Relaxed structures from a DFT study of As substituting for Si at the Σ9 (221)[1-10] symmetric tilt grain boundary in fluorite CoSi2

They can include metastable forms and reference structures, such as a clean host or a free molecule. Learned potentials proposed many of the starting structures, and made any amorphous part.

A periodic cell (AsCo84Si167), relaxed in r2SCAN with the first 42 atoms held:
252
Lattice="11.276 0 0 0 11.276 0 0 0 24.9794" pbc="T T T"
Si 0.94 6.16 0.242
Si 4.698 6.16 0.242
Si 8.457 6.16 0.242
Co 2.819 4.987 0.597
Co 6.578 4.987 0.597
Co 10.336 4.987 0.597
Si 0.94 3.656 0.816
Si 4.698 3.656 0.816
Si 8.457 3.656 0.816
Si 2.819 9.243 1.074
Si 6.578 9.243 1.074
Si 10.336 9.243 1.074
Co 0.94 8.095 1.354
Co 4.698 8.095 1.354
Co 8.457 8.095 1.354
Si 2.819 6.859 1.876
Si 6.578 6.859 1.876
Si 10.336 6.859 1.876
Si 0.94 1.265 1.994
Si 4.698 1.265 1.994
Si 8.457 1.265 1.994
Si 0.94 6.903 22.986
Si 4.698 6.903 22.986
Si 8.457 6.903 22.986
Si 2.819 1.221 23.104
Si 6.578 1.221 23.104
Si 10.336 1.221 23.104
Co 0.94 2.457 23.626
Co 4.698 2.457 23.626
Co 8.457 2.457 23.626
Si 2.819 3.605 23.905
Si 6.578 3.605 23.905
Si 10.336 3.605 23.905
Si 0.94 9.294 24.164
Si 4.698 9.294 24.164
Si 8.457 9.294 24.164
Co 2.819 10.625 24.382
Co 6.578 10.625 24.382
Co 10.336 10.625 24.382
Si 0.94 0.522 24.738
Si 4.698 0.522 24.738
Si 8.457 0.522 24.738
Co 2.82 0.003 2.103
Co 6.579 0.003 2.102
Co 10.337 0.003 2.102
Si 2.819 4.383 2.748
Si 6.578 4.383 2.748
Si 10.337 4.383 2.748
Si 0.94 9.984 2.713
Si 4.699 9.984 2.713
Si 8.458 9.984 2.713
Co 0.94 3.135 3.109
Co 4.699 3.135 3.109
Co 8.458 3.136 3.11
Si 2.82 1.871 3.575
Si 6.579 1.871 3.573
Si 10.337 1.871 3.573
Si 0.94 7.498 3.613
Si 4.699 7.498 3.613
Si 8.457 7.5 3.614
Co 2.82 6.266 4.071
Co 6.578 6.267 4.072
Co 10.337 6.267 4.072
Si 2.822 10.663 4.41
Si 6.581 10.663 4.409
Si 10.339 10.663 4.409
Si 0.94 5.003 4.499
Si 4.7 5.003 4.499
Si 8.458 5.004 4.498
Co 0.942 9.413 4.878
Co 4.702 9.413 4.878
Co 8.46 9.415 4.88
Si 0.944 2.525 5.355
Si 4.703 2.525 5.356
Si 8.461 2.526 5.356
Si 2.822 8.155 5.379
Si 6.582 8.155 5.382
Si 10.339 8.155 5.382
Co 2.824 1.259 5.766
Co 6.583 1.259 5.762
Co 10.341 1.259 5.762
Si 0.944 0.004 6.215
Si 4.705 0.004 6.215
Si 8.463 0.003 6.219
Si 2.824 5.631 6.264
Si 6.584 5.636 6.266
Si 10.341 5.636 6.266
Co 0.943 4.379 6.723
Co 4.706 4.379 6.723
Co 8.463 4.381 6.724
Si 2.825 3.115 7.13
Si 6.586 3.114 7.129
Si 10.34 3.114 7.129
Si 0.946 8.762 7.092
Si 4.706 8.762 7.092
Si 8.464 8.769 7.096
Co 2.826 7.504 7.591
Co 6.588 7.508 7.597
Co 10.341 7.508 7.597
Si 2.829 0.634 7.987
Si 6.592 0.635 7.984
Si 10.341 0.635 7.984
Si 0.944 6.259 8.062
Si 4.71 6.259 8.062
Si 8.465 6.257 8.07
Co 0.948 10.642 8.408
Co 4.711 10.642 8.408
Co 8.467 10.649 8.418
Si 0.939 3.771 8.909
Si 4.717 3.771 8.91
Si 8.466 3.773 8.913
Si 2.83 9.417 8.863
Si 6.59 9.416 8.873
Si 10.345 9.416 8.873
Co 2.829 2.517 9.369
Co 6.593 2.505 9.381
Co 10.341 2.505 9.381
Si 0.925 1.242 9.703
Si 4.734 1.242 9.703
Si 8.467 1.254 9.744
Si 2.829 6.947 9.759
Si 6.592 6.943 9.766
Si 10.342 6.943 9.766
Si 2.828 4.455 10.438
Co 8.466 5.65 10.374
Co 0.937 5.652 10.359
Co 4.72 5.652 10.361
Si 6.592 4.383 10.492
Si 10.341 4.383 10.492
Si 0.954 10.062 10.612
Si 4.707 10.062 10.613
Si 8.469 10.06 10.618
Co 2.832 8.818 11.122
Co 6.588 8.829 11.136
Co 10.351 8.828 11.136
Si 0.951 7.674 11.411
Si 4.712 7.674 11.412
Si 8.469 7.678 11.417
Si 6.596 1.994 11.686
Si 10.341 1.993 11.686
As 2.83 2.052 11.696
Co 0.963 0.67 11.886
Co 4.697 0.67 11.886
Co 8.468 0.655 11.897
Si 6.575 10.766 12.245
Si 10.362 10.766 12.245
Si 2.83 10.719 12.264
Si 2.841 5.105 12.723
Si 6.603 5.105 12.732
Si 10.354 5.105 12.732
Co 0.96 6.283 13.079
Co 4.719 6.284 13.08
Co 8.477 6.287 13.084
Si 2.837 7.613 13.298
Si 6.596 7.615 13.301
Si 10.355 7.615 13.301
Si 0.921 2.011 13.622
Si 4.755 2.012 13.622
Si 8.476 2.027 13.577
Co 2.837 3.167 13.862
Co 6.603 3.182 13.863
Co 10.348 3.181 13.862
Si 0.958 4.413 14.364
Si 4.714 4.413 14.364
Si 8.474 4.418 14.372
Si 2.835 10.002 14.497
Si 6.597 10.002 14.479
Si 10.349 10.002 14.479
Co 0.954 11.259 14.605
Co 4.715 11.26 14.605
Co 8.472 11.268 14.608
Si 2.834 1.277 15.218
Si 6.603 1.282 15.222
Si 10.341 1.281 15.222
Si 0.956 6.884 15.233
Si 4.715 6.884 15.234
Si 8.473 6.885 15.238
Co 2.834 8.126 15.6
Co 6.594 8.131 15.597
Co 10.351 8.131 15.597
Si 2.834 3.772 16.11
Si 6.594 3.774 16.117
Si 10.35 3.774 16.117
Si 0.951 9.393 16.069
Si 4.715 9.393 16.069
Si 8.471 9.397 16.066
Co 0.954 5.003 16.562
Co 4.712 5.004 16.562
Co 8.471 5.007 16.57
Si 0.951 0.606 16.911
Si 4.712 0.606 16.911
Si 8.469 0.606 16.914
Si 2.832 6.266 16.994
Si 6.589 6.269 16.995
Si 10.351 6.269 16.994
Co 2.83 1.857 17.38
Co 6.59 1.859 17.384
Co 10.347 1.858 17.384
Si 2.829 8.743 17.846
Si 6.588 8.744 17.845
Si 10.347 8.744 17.845
Si 0.95 3.119 17.882
Si 4.708 3.119 17.882
Si 8.467 3.121 17.885
Co 0.949 10.009 18.256
Co 4.707 10.009 18.256
Co 8.466 10.009 18.255
Si 2.827 11.264 18.716
Si 6.586 11.263 18.717
Si 10.345 11.263 18.717
Si 0.949 5.638 18.757
Si 4.707 5.638 18.757
Si 8.466 5.64 18.762
Co 2.827 6.892 19.217
Co 6.585 6.893 19.218
Co 10.345 6.893 19.218
Si 2.825 2.511 19.593
Si 6.584 2.512 19.596
Si 10.343 2.511 19.596
Si 0.947 8.158 19.626
Si 4.704 8.158 19.626
Si 8.463 8.158 19.626
Co 0.945 3.772 20.097
Co 4.704 3.772 20.097
Co 8.463 3.772 20.099
Si 0.944 10.638 20.478
Si 4.702 10.638 20.478
Si 8.461 10.637 20.478
Si 2.823 5.021 20.569
Si 6.582 5.022 20.57
Si 10.341 5.022 20.57
Co 2.822 0.626 20.908
Co 6.581 0.625 20.909
Co 10.339 0.625 20.909
Si 0.942 1.858 21.366
Si 4.7 1.858 21.366
Si 8.459 1.857 21.366
Si 2.822 7.507 21.405
Si 6.58 7.508 21.405
Si 10.339 7.508 21.405
Co 0.942 8.773 21.87
Co 4.7 8.773 21.87
Co 8.459 8.772 21.87
Si 2.82 10.019 22.233
Si 6.579 10.019 22.234
Si 10.337 10.018 22.234
Si 0.942 4.344 22.264
Si 4.7 4.344 22.264
Si 8.459 4.345 22.265
Co 2.82 5.64 22.875
Co 6.579 5.64 22.876
Co 10.337 5.64 22.876

A periodic cell (AsCo84Si167), relaxed in r2SCAN with the first 42 atoms held:
252
Lattice="11.276 0 0 0 11.276 0 0 0 24.9794" pbc="T T T"
Si 0.94 6.16 0.242
Si 4.698 6.16 0.242
Si 8.457 6.16 0.242
Co 2.819 4.987 0.597
Co 6.578 4.987 0.597
Co 10.336 4.987 0.597
Si 0.94 3.656 0.816
Si 4.698 3.656 0.816
Si 8.457 3.656 0.816
Si 2.819 9.243 1.074
Si 6.578 9.243 1.074
Si 10.336 9.243 1.074
Co 0.94 8.095 1.354
Co 4.698 8.095 1.354
Co 8.457 8.095 1.354
Si 2.819 6.859 1.876
Si 6.578 6.859 1.876
Si 10.336 6.859 1.876
Si 0.94 1.265 1.994
Si 4.698 1.265 1.994
Si 8.457 1.265 1.994
Si 0.94 6.903 22.986
Si 4.698 6.903 22.986
Si 8.457 6.903 22.986
Si 2.819 1.221 23.104
Si 6.578 1.221 23.104
Si 10.336 1.221 23.104
Co 0.94 2.457 23.626
Co 4.698 2.457 23.626
Co 8.457 2.457 23.626
Si 2.819 3.605 23.905
Si 6.578 3.605 23.905
Si 10.336 3.605 23.905
Si 0.94 9.294 24.164
Si 4.698 9.294 24.164
Si 8.457 9.294 24.164
Co 2.819 10.625 24.382
Co 6.578 10.625 24.382
Co 10.336 10.625 24.382
Si 0.94 0.522 24.738
Si 4.698 0.522 24.738
Si 8.457 0.522 24.738
Co 2.82 0.004 2.108
Co 6.578 0.005 2.101
Co 10.337 0.004 2.101
Si 2.82 4.386 2.748
Si 6.578 4.385 2.749
Si 10.337 4.386 2.749
Si 0.94 9.986 2.713
Si 4.699 9.986 2.713
Si 8.458 9.987 2.711
Co 0.941 3.136 3.108
Co 4.698 3.136 3.108
Co 8.458 3.137 3.111
Si 2.82 1.873 3.58
Si 6.579 1.873 3.574
Si 10.338 1.874 3.574
Si 0.94 7.507 3.614
Si 4.7 7.506 3.614
Si 8.458 7.505 3.614
Co 2.82 6.274 4.069
Co 6.579 6.271 4.072
Co 10.337 6.271 4.072
Si 2.822 10.673 4.417
Si 6.581 10.67 4.409
Si 10.339 10.67 4.409
Si 0.942 5.008 4.49
Si 4.699 5.008 4.489
Si 8.459 5.006 4.498
Co 0.942 9.424 4.88
Co 4.703 9.424 4.88
Co 8.461 9.424 4.875
Si 0.944 2.527 5.353
Si 4.704 2.526 5.353
Si 8.462 2.529 5.357
Si 2.823 8.167 5.371
Si 6.583 8.164 5.374
Si 10.339 8.164 5.375
Co 2.825 1.268 5.779
Co 6.584 1.263 5.766
Co 10.341 1.263 5.766
Si 0.946 0.011 6.227
Si 4.704 0.011 6.227
Si 8.463 0.009 6.222
Si 2.825 5.643 6.261
Si 6.586 5.643 6.267
Si 10.34 5.643 6.267
Co 0.948 4.384 6.708
Co 4.703 4.383 6.707
Co 8.464 4.385 6.724
Si 2.826 3.127 7.143
Si 6.587 3.119 7.13
Si 10.342 3.119 7.13
Si 0.944 8.784 7.097
Si 4.711 8.784 7.097
Si 8.465 8.784 7.09
Co 2.827 7.528 7.578
Co 6.594 7.526 7.586
Co 10.337 7.526 7.586
Si 6.588 0.643 7.993
Si 10.347 0.643 7.993
Si 2.83 0.661 8.011
Si 0.945 6.277 8.032
Si 4.711 6.277 8.031
Si 8.466 6.267 8.063
Co 0.953 10.663 8.428
Co 4.708 10.663 8.428
Co 8.468 10.655 8.42
Si 0.922 3.764 8.875
Si 4.736 3.764 8.874
Si 8.467 3.776 8.916
Si 2.831 9.429 8.873
Si 6.588 9.423 8.878
Si 10.35 9.423 8.878
Co 2.83 2.529 9.419
Co 6.591 2.508 9.39
Co 10.345 2.507 9.39
Si 8.469 1.259 9.747
Si 2.83 6.973 9.739
Si 0.952 1.264 9.76
Si 4.71 1.264 9.76
Si 6.6 6.949 9.754
Si 10.336 6.949 9.754
Co 0.916 5.683 10.277
Co 4.744 5.683 10.275
Co 8.468 5.654 10.365
Si 6.589 4.404 10.478
Si 10.347 4.403 10.479
As 2.831 4.441 10.611
Si 0.953 10.046 10.621
Si 4.713 10.045 10.621
Si 8.47 10.052 10.616
Co 2.833 8.81 11.141
Co 6.595 8.818 11.145
Co 10.348 8.819 11.144
Si 0.95 7.657 11.41
Si 4.717 7.657 11.41
Si 8.472 7.667 11.422
Si 2.832 1.92 11.721
Si 6.588 1.983 11.685
Si 10.352 1.983 11.685
Co 0.948 0.636 11.906
Co 4.717 0.635 11.906
Co 8.47 0.649 11.893
Si 2.833 10.732 12.261
Si 6.6 10.75 12.257
Si 10.341 10.751 12.257
Si 6.606 5.075 12.731
Si 10.347 5.075 12.731
Si 2.836 5.07 12.871
Co 0.952 6.257 13.081
Co 4.721 6.255 13.079
Co 8.475 6.265 13.085
Si 2.836 7.593 13.287
Si 6.595 7.592 13.298
Si 10.352 7.594 13.298
Si 0.955 2.007 13.589
Si 4.717 2.007 13.588
Si 8.474 2.01 13.578
Co 2.836 3.132 13.921
Co 6.598 3.153 13.865
Co 10.349 3.154 13.866
Si 0.941 4.384 14.381
Si 4.728 4.384 14.38
Si 8.473 4.394 14.371
Si 2.834 9.988 14.489
Si 6.593 9.982 14.482
Si 10.35 9.982 14.482
Co 0.949 11.242 14.606
Co 4.717 11.243 14.605
Co 8.471 11.245 14.59
Si 2.833 1.246 15.237
Si 6.594 1.264 15.218
Si 10.348 1.265 15.219
Si 0.952 6.869 15.236
Si 4.716 6.869 15.235
Si 8.472 6.87 15.235
Co 2.833 8.11 15.59
Co 6.592 8.114 15.596
Co 10.35 8.114 15.597
Si 2.833 3.76 16.143
Si 6.596 3.758 16.119
Si 10.346 3.758 16.12
Si 0.952 9.377 16.068
Si 4.711 9.377 16.068
Si 8.47 9.381 16.066
Co 0.949 4.993 16.571
Co 4.714 4.993 16.57
Co 8.47 4.994 16.567
Si 0.949 0.592 16.912
Si 4.712 0.592 16.911
Si 8.469 0.593 16.904
Si 2.831 6.254 16.993
Si 6.592 6.257 16.998
Si 10.346 6.257 16.998
Co 2.829 1.838 17.396
Co 6.59 1.843 17.383
Co 10.345 1.843 17.384
Si 2.829 8.73 17.841
Si 6.588 8.733 17.843
Si 10.345 8.733 17.843
Si 0.948 3.104 17.886
Si 4.709 3.104 17.886
Si 8.467 3.107 17.884
Co 0.949 9.996 18.255
Co 4.706 9.996 18.255
Co 8.465 10 18.253
Si 2.826 11.246 18.723
Si 6.584 11.251 18.718
Si 10.344 11.251 18.718
Si 0.946 5.632 18.762
Si 4.708 5.632 18.762
Si 8.465 5.631 18.761
Co 2.826 6.883 19.216
Co 6.586 6.886 19.219
Co 10.342 6.886 19.219
Si 2.825 2.505 19.603
Si 6.584 2.504 19.596
Si 10.342 2.504 19.596
Si 0.946 8.149 19.629
Si 4.704 8.149 19.628
Si 8.463 8.152 19.626
Co 0.944 3.765 20.099
Co 4.704 3.765 20.099
Co 8.462 3.765 20.098
Si 0.943 10.631 20.477
Si 4.702 10.631 20.477
Si 8.461 10.632 20.476
Si 2.823 5.015 20.571
Si 6.582 5.016 20.571
Si 10.34 5.016 20.571
Co 2.822 0.618 20.911
Co 6.58 0.62 20.909
Co 10.339 0.62 20.909
Si 0.942 1.852 21.367
Si 4.7 1.852 21.367
Si 8.459 1.852 21.367
Si 2.822 7.504 21.402
Si 6.581 7.505 21.405
Si 10.339 7.505 21.405
Co 0.942 8.77 21.871
Co 4.7 8.77 21.87
Co 8.459 8.77 21.87
Si 2.82 10.014 22.236
Si 6.579 10.015 22.235
Si 10.338 10.015 22.235
Si 0.941 4.343 22.264
Si 4.701 4.343 22.264
Si 8.459 4.343 22.264
Co 2.82 5.639 22.875
Co 6.579 5.639 22.876
Co 10.337 5.639 22.876

A periodic cell (AsCo84Si167), relaxed in r2SCAN with the first 42 atoms held:
252
Lattice="11.276 0 0 0 11.276 0 0 0 24.9794" pbc="T T T"
Si 0.94 6.16 0.242
Si 4.698 6.16 0.242
Si 8.457 6.16 0.242
Co 2.819 4.987 0.597
Co 6.578 4.987 0.597
Co 10.336 4.987 0.597
Si 0.94 3.656 0.816
Si 4.698 3.656 0.816
Si 8.457 3.656 0.816
Si 2.819 9.243 1.074
Si 6.578 9.243 1.074
Si 10.336 9.243 1.074
Co 0.94 8.095 1.354
Co 4.698 8.095 1.354
Co 8.457 8.095 1.354
Si 2.819 6.859 1.876
Si 6.578 6.859 1.876
Si 10.336 6.859 1.876
Si 0.94 1.265 1.994
Si 4.698 1.265 1.994
Si 8.457 1.265 1.994
Si 0.94 6.903 22.986
Si 4.698 6.903 22.986
Si 8.457 6.903 22.986
Si 2.819 1.221 23.104
Si 6.578 1.221 23.104
Si 10.336 1.221 23.104
Co 0.94 2.457 23.626
Co 4.698 2.457 23.626
Co 8.457 2.457 23.626
Si 2.819 3.605 23.905
Si 6.578 3.605 23.905
Si 10.336 3.605 23.905
Si 0.94 9.294 24.164
Si 4.698 9.294 24.164
Si 8.457 9.294 24.164
Co 2.819 10.625 24.382
Co 6.578 10.625 24.382
Co 10.336 10.625 24.382
Si 0.94 0.522 24.738
Si 4.698 0.522 24.738
Si 8.457 0.522 24.738
Co 2.82 0.002 2.102
Co 6.578 0.003 2.104
Co 10.337 0.002 2.103
Si 2.821 4.385 2.748
Si 6.578 4.384 2.748
Si 10.336 4.385 2.749
Si 0.941 9.983 2.715
Si 4.699 9.982 2.715
Si 8.457 9.982 2.715
Co 0.941 3.138 3.107
Co 4.699 3.136 3.109
Co 8.457 3.136 3.109
Si 2.82 1.873 3.569
Si 6.579 1.871 3.573
Si 10.338 1.873 3.569
Si 0.941 7.5 3.614
Si 4.7 7.498 3.614
Si 8.457 7.498 3.614
Co 2.82 6.268 4.073
Co 6.579 6.265 4.073
Co 10.337 6.268 4.073
Si 2.823 10.66 4.407
Si 6.581 10.661 4.407
Si 10.338 10.66 4.408
Si 0.941 5.005 4.497
Si 4.7 5.003 4.501
Si 8.459 5.003 4.501
Co 0.943 9.412 4.882
Co 4.703 9.41 4.881
Co 8.459 9.411 4.882
Si 0.945 2.527 5.352
Si 4.705 2.526 5.355
Si 8.46 2.526 5.355
Si 6.582 8.149 5.388
Si 2.824 8.153 5.388
Si 10.339 8.153 5.388
Co 2.825 1.259 5.755
Co 6.583 1.258 5.763
Co 10.342 1.26 5.755
Si 0.946 0.002 6.214
Si 4.711 -0.001 6.214
Si 8.457 0 6.215
Si 2.827 5.639 6.267
Si 6.583 5.632 6.269
Si 10.34 5.639 6.268
Co 0.946 4.383 6.721
Co 4.702 4.378 6.726
Co 8.465 4.378 6.726
Si 2.826 3.114 7.126
Si 6.584 3.113 7.131
Si 10.343 3.114 7.126
Si 0.947 8.767 7.098
Si 4.709 8.761 7.098
Si 8.462 8.761 7.098
Co 2.829 7.508 7.606
Co 6.585 7.501 7.606
Co 10.342 7.508 7.607
Si 2.872 0.616 7.945
Si 10.304 0.616 7.945
Si 6.588 0.635 7.988
Si 0.948 6.27 8.068
Si 4.707 6.252 8.076
Si 8.466 6.252 8.077
Co 0.951 10.64 8.412
Co 4.715 10.641 8.418
Co 8.462 10.641 8.419
Si 0.949 3.829 8.902
Si 4.707 3.766 8.915
Si 8.468 3.765 8.915
Si 2.834 9.413 8.881
Si 6.589 9.408 8.881
Si 10.344 9.413 8.881
Co 2.833 2.503 9.378
Co 6.588 2.502 9.38
Co 10.344 2.502 9.378
As 0.951 1.254 9.716
Si 4.715 1.251 9.74
Si 8.463 1.251 9.74
Si 2.832 6.936 9.774
Si 6.588 6.932 9.775
Si 10.345 6.936 9.774
Co 0.949 5.644 10.378
Co 4.707 5.637 10.381
Co 8.467 5.636 10.382
Si 2.83 4.378 10.496
Si 6.587 4.376 10.492
Si 10.345 4.377 10.496
Si 0.953 10.013 10.636
Si 4.713 10.054 10.621
Si 8.468 10.054 10.621
Co 2.835 8.819 11.148
Co 6.591 8.818 11.144
Co 10.347 8.819 11.148
Si 0.953 7.662 11.429
Si 4.714 7.668 11.422
Si 8.468 7.668 11.422
Si 2.869 2.03 11.737
Si 6.59 1.988 11.682
Si 10.311 2.03 11.737
Co 0.952 0.674 11.88
Co 4.709 0.657 11.893
Co 8.471 0.658 11.893
Si 2.826 10.764 12.252
Si 6.59 10.758 12.25
Si 10.355 10.764 12.252
Si 2.841 5.102 12.739
Si 6.597 5.104 12.733
Si 10.353 5.102 12.739
Co 0.958 6.274 13.091
Co 4.717 6.278 13.089
Co 8.474 6.279 13.089
Si 2.836 7.605 13.31
Si 6.594 7.609 13.309
Si 10.352 7.605 13.311
Si 0.956 2.035 13.574
Si 4.717 2.026 13.582
Si 8.471 2.026 13.582
Co 2.837 3.18 13.873
Co 6.594 3.175 13.855
Co 10.351 3.18 13.873
Si 0.955 4.412 14.381
Si 4.717 4.412 14.376
Si 8.469 4.412 14.376
Si 2.835 9.998 14.478
Si 6.593 10.003 14.482
Si 10.35 9.998 14.478
Co 0.954 11.264 14.573
Co 4.711 11.265 14.598
Co 8.473 11.265 14.598
Si 2.831 1.282 15.214
Si 6.591 1.283 15.213
Si 10.351 1.282 15.214
Si 0.955 6.884 15.242
Si 4.713 6.886 15.239
Si 8.472 6.886 15.24
Co 2.833 8.133 15.601
Co 6.592 8.134 15.601
Co 10.351 8.134 15.601
Si 2.833 3.777 16.123
Si 6.591 3.774 16.114
Si 10.35 3.777 16.123
Si 0.953 9.401 16.061
Si 4.711 9.398 16.067
Si 8.47 9.398 16.067
Co 0.952 5.008 16.576
Co 4.713 5.007 16.571
Co 8.468 5.007 16.571
Si 0.951 0.606 16.899
Si 4.709 0.607 16.906
Si 8.469 0.607 16.905
Si 2.832 6.271 16.997
Si 6.589 6.271 16.997
Si 10.347 6.271 16.997
Co 2.828 1.855 17.379
Co 6.588 1.858 17.378
Co 10.348 1.855 17.379
Si 2.829 8.746 17.847
Si 6.587 8.746 17.847
Si 10.346 8.746 17.847
Si 0.949 3.118 17.885
Si 4.707 3.118 17.882
Si 8.467 3.118 17.882
Co 0.948 10.013 18.251
Co 4.706 10.012 18.255
Co 8.465 10.012 18.255
Si 2.826 11.265 18.716
Si 6.585 11.266 18.715
Si 10.344 11.265 18.716
Si 0.948 5.642 18.766
Si 4.707 5.641 18.763
Si 8.465 5.641 18.763
Co 2.827 6.895 19.22
Co 6.585 6.895 19.22
Co 10.343 6.895 19.22
Si 2.825 2.511 19.594
Si 6.583 2.511 19.593
Si 10.342 2.511 19.594
Si 0.946 8.162 19.624
Si 4.704 8.161 19.626
Si 8.463 8.161 19.626
Co 0.945 3.772 20.098
Co 4.703 3.771 20.097
Co 8.462 3.771 20.097
Si 0.943 10.638 20.476
Si 4.702 10.639 20.478
Si 8.46 10.639 20.478
Si 2.823 5.022 20.57
Si 6.582 5.022 20.57
Si 10.34 5.022 20.57
Co 2.821 0.626 20.908
Co 6.58 0.626 20.908
Co 10.339 0.626 20.908
Si 0.941 1.857 21.366
Si 4.7 1.858 21.366
Si 8.459 1.858 21.366
Si 2.822 7.509 21.407
Si 6.58 7.508 21.407
Si 10.339 7.509 21.407
Co 0.942 8.773 21.87
Co 4.7 8.773 21.871
Co 8.459 8.773 21.871
Si 2.82 10.02 22.233
Si 6.579 10.02 22.233
Si 10.337 10.019 22.233
Si 0.942 4.345 22.265
Si 4.7 4.344 22.264
Si 8.459 4.344 22.264
Co 2.82 5.64 22.875
Co 6.579 5.64 22.875
Co 10.337 5.64 22.876
